Relaxed surfaces of Cu2ZnGeTeS3 (Cm)

Miller indices refer to the conventional cell with roughly a = 7.9 Å, b = 7.8 Å, c = 6.8 Å, beta = 125.0°. A slab's termination, or an adsorbate's site, needn't be the most stable one. Unless it was free, the lattice is the bulk crystal's, which may come from another functional.

A (010) slab (6 Cu, 3 Ge, 9 S, 3 Te and 3 Zn atoms), relaxed in r2SCAN+rVV10:
24
Lattice="6.6669 0 0 -2.2329 6.3594 0 0 0 25.5424" pbc="T T F"
S 4.446 4.101 7.076
Cu 2.503 3.764 7.813
Te 5.639 0.728 8.577
Ge 5.272 3.265 8.904
S 0.781 4.059 8.996
Zn 1.18 6.251 9.474
Cu 2.16 3.182 10.597
S 4.269 4.012 10.826
S 1.987 0.902 10.949
Cu 4.239 6.333 10.9
Ge 3.163 0.185 12.771
S 5.369 0.791 12.771
Zn 5.253 3.142 12.771
Te 1.053 3.986 12.771
S 1.987 0.902 14.593
Cu 4.239 6.333 14.642
S 4.269 4.012 14.717
Cu 2.16 3.182 14.945
Zn 1.18 6.251 16.068
S 0.781 4.059 16.547
Ge 5.272 3.265 16.638
Te 5.639 0.728 16.965
Cu 2.503 3.764 17.73
S 4.446 4.101 18.466

A (20-1) slab (6 Cu, 3 Ge, 9 S, 3 Te and 3 Zn atoms), relaxed in r2SCAN+rVV10 with the first 8 atoms held:
24
Lattice="6.665 0 0 -2.311 6.2515 0 0 0 24.0735" pbc="T T F"
S 5.395 0.885 11.008
Cu 0.957 1.367 11.006
Te 1.045 3.914 11.046
Cu 3.404 4.88 11.006
Zn 4.209 1.711 12.849
S 2.004 0.837 12.963
S 4.264 4.082 12.963
Ge -0.232 4.803 13.068
S 0.751 4.119 6.838
Te 5.6 0.741 7.068
Cu 1.063 2.188 7.74
Cu 2.671 4.496 7.74
Zn -0.177 4.765 8.813
S 2.174 0.884 9.127
Ge 4.364 1.602 9.128
S 4.279 3.906 9.127
Cu 1.141 1.766 14.905
S 0.854 4.047 14.924
Cu 3.093 4.568 14.905
Te 5.43 0.86 14.953
Zn -0.667 5.107 16.424
S 2.006 1.048 16.875
S 4.066 4.006 16.875
Ge 4.247 1.684 17.241

A (20-1) slab (6 Cu, 3 Ge, 9 S, 3 Te and 3 Zn atoms), relaxed in r2SCAN+rVV10 with the first 8 atoms held:
24
Lattice="6.665 0 0 -2.311 6.2515 0 0 0 24.0849" pbc="T T F"
Zn 4.209 1.711 11.006
S 2.004 0.837 11.12
S 4.264 4.082 11.12
Ge -0.232 4.803 11.224
Cu 1.19 1.78 13.039
S 0.87 4.036 13.041
Cu 3.097 4.518 13.039
Te 5.496 0.814 13.079
Ge 4.412 1.569 6.999
S 2.076 1.028 7.204
S 4.109 3.947 7.204
Zn -0.692 5.124 7.583
Cu 0.883 1.342 9.11
Cu 3.401 4.958 9.11
S 5.343 0.92 9.173
Te 1.053 3.909 9.157
S 2.103 0.929 14.948
S 4.212 3.957 14.948
Ge 4.242 1.688 15.15
Zn -0.163 4.756 15.068
Cu 0.595 1.729 16.363
Cu 2.939 5.094 16.363
S 5.281 0.964 16.991
Te 0.849 4.05 17.306

A (010) slab (10 Cu, 5 Ge, 15 S, 5 Te and 5 Zn atoms), relaxed in r2SCAN+rVV10 with the first 12 atoms held:
40
Lattice="6.6669 0 0 -2.2329 6.3594 0 0 0 33.1606" pbc="T T F"
Cu 4.433 6.351 14.44
S 2.083 0.909 14.603
S 4.3 4.088 14.748
Cu 2.216 3.171 14.912
Zn 3.082 0.054 16.58
Te 5.563 0.829 16.58
Ge 5.473 3.378 16.58
S 0.954 4.076 16.58
Cu 2.216 3.171 18.249
S 4.3 4.088 18.412
S 2.083 0.909 18.557
Cu 4.433 6.351 18.721
S 4.509 4.153 7.083
Cu 2.566 3.803 7.814
Te 5.702 0.765 8.537
Ge 5.338 3.298 8.901
S 0.848 4.09 9.005
Zn 1.262 6.283 9.484
Cu 2.223 3.199 10.601
Cu 6.565 0.008 10.846
S 4.325 4.055 10.821
S 2.074 0.92 10.973
S 5.438 0.854 12.688
Ge 3.263 0.198 12.801
Zn 5.301 3.204 12.775
Te 1.115 4.005 12.774
Ge 3.263 0.198 20.36
Zn 5.301 3.204 20.386
Te 1.115 4.005 20.387
S 5.438 0.854 20.473
S 2.074 0.92 22.188
Cu 6.565 0.008 22.314
S 4.325 4.055 22.34
Cu 2.223 3.199 22.56
Zn 1.262 6.283 23.676
S 0.848 4.09 24.155
Ge 5.338 3.298 24.259
Te 5.702 0.765 24.624
Cu 2.566 3.803 25.347
S 4.509 4.153 26.078
